Relaxed structures: Cu2GeS2Te

In Cu2GeS2Te, every Ge atom was replaced by Si or Sn. Each began in the structure of Cu2GeS2Te, and the atoms and the lattice relaxed within its symmetry.

Cu2GeS2Te (Imm2), relaxed in PBEsol (GPAW):
{"group": "Imm2", "cell": {"a": 3.915, "b": 11.403, "c": 5.507}, "sites": [["Cu", "4d", 0, 0.3158, 0.9999], ["Ge", "2a", 0, 0, 0.0874], ["S", "4d", 0, 0.1728, 0.2885], ["Te", "2b", 0, 0.5, 0.2705]]}

Cu2GeS2Te (Imm2), relaxed in SG4 (VASP):
{"group": "Imm2", "cell": {"a": 3.906, "b": 11.347, "c": 5.487}, "sites": [["Cu", "4d", 0, 0.3149, 0.9982], ["Ge", "2a", 0, 0, 0.0894], ["S", "4d", 0, 0.1727, 0.2888], ["Te", "2b", 0, 0.5, 0.2712]]}

Cu2GeS2Te (Imm2), relaxed in HSE06 (VASP):
{"group": "Imm2", "cell": {"a": 3.952, "b": 11.476, "c": 5.604}, "sites": [["Cu", "4d", 0, 0.3155, 0.9999], ["Ge", "2a", 0, 0, 0.0865], ["S", "4d", 0, 0.1674, 0.2834], ["Te", "2b", 0, 0.5, 0.2815]]}

Cu2GeS2Te (Imm2), relaxed in WC (SIESTA):
{"group": "Imm2", "cell": {"a": 3.954, "b": 11.477, "c": 5.522}, "sites": [["Cu", "4d", 0, 0.3126, 0.0041], ["Ge", "2a", 0, 0, 0.9101], ["S", "4d", 0, 0.1737, 0.7089], ["Te", "2b", 0, 0.5, 0.7293]]}

Cu2SiS2Te (Imm2), relaxed in PBEsol (GPAW):
{"group": "Imm2", "cell": {"a": 3.868, "b": 11.167, "c": 5.484}, "sites": [["Cu", "4d", 0, 0.3177, 0.0017], ["S", "4d", 0, 0.1672, 0.719], ["Si", "2a", 0, 0, 0.9098], ["Te", "2b", 0, 0.5, 0.7142]]}

Cu2SnS2Te (Imm2), relaxed in r2SCAN (VASP):
{"group": "Imm2", "cell": {"a": 4.034, "b": 11.894, "c": 5.648}, "sites": [["Cu", "4d", 0, 0.3124, 0.9986], ["S", "4d", 0, 0.1797, 0.7027], ["Sn", "2a", 0, 0, 0.9113], ["Te", "2b", 0, 0.5, 0.7513]]}

Cu2SnS2Te (Imm2), relaxed in PBEsol (GPAW):
{"group": "Imm2", "cell": {"a": 3.997, "b": 11.809, "c": 5.607}, "sites": [["Cu", "4d", 0, 0.3132, 0.9987], ["S", "4d", 0, 0.1818, 0.7009], ["Sn", "2a", 0, 0, 0.9105], ["Te", "2b", 0, 0.5, 0.7554]]}

Cu2SnS2Te (Imm2), relaxed in SG4 (VASP):
{"group": "Imm2", "cell": {"a": 3.991, "b": 11.776, "c": 5.583}, "sites": [["Cu", "4d", 0, 0.3123, 0.9993], ["S", "4d", 0, 0.1824, 0.3], ["Sn", "2a", 0, 0, 0.092], ["Te", "2b", 0, 0.5, 0.2443]]}

Cu2SnS2Te (Imm2), relaxed in WC (SIESTA):
{"group": "Imm2", "cell": {"a": 4.038, "b": 11.909, "c": 5.611}, "sites": [["Cu", "4d", 0, 0.3101, 0.0023], ["S", "4d", 0, 0.1829, 0.6983], ["Sn", "2a", 0, 0, 0.9082], ["Te", "2b", 0, 0.5, 0.7559]]}

Cu2SiS2Te (Imm2), held on the lattice of Cu2GeS2Te, relaxed in r2SCAN (VASP):
{"group": "Imm2", "cell": {"a": 3.934, "b": 11.465, "c": 5.548}, "sites": [["Cu", "4d", 0, 0.3172, 0.0001], ["S", "4d", 0, 0.1633, 0.2774], ["Si", "2a", 0, 0, 0.0904], ["Te", "2b", 0, 0.5, 0.2893]]}

Cu2SiS2Te (Imm2), held on the lattice of Cu2GeS2Te, relaxed in PBEsol (GPAW):
{"group": "Imm2", "cell": {"a": 3.915, "b": 11.402, "c": 5.508}, "sites": [["Cu", "4d", 0, 0.3177, 0.9996], ["S", "4d", 0, 0.1658, 0.2796], ["Si", "2a", 0, 0, 0.0906], ["Te", "2b", 0, 0.5, 0.2857]]}

Cu2SiS2Te (Imm2), held on the lattice of Cu2GeS2Te, relaxed in HSE06 (VASP):
{"group": "Imm2", "cell": {"a": 3.953, "b": 11.478, "c": 5.604}, "sites": [["Cu", "4d", 0, 0.3175, 0.9995], ["S", "4d", 0, 0.161, 0.2754], ["Si", "2a", 0, 0, 0.0892], ["Te", "2b", 0, 0.5, 0.2956]]}
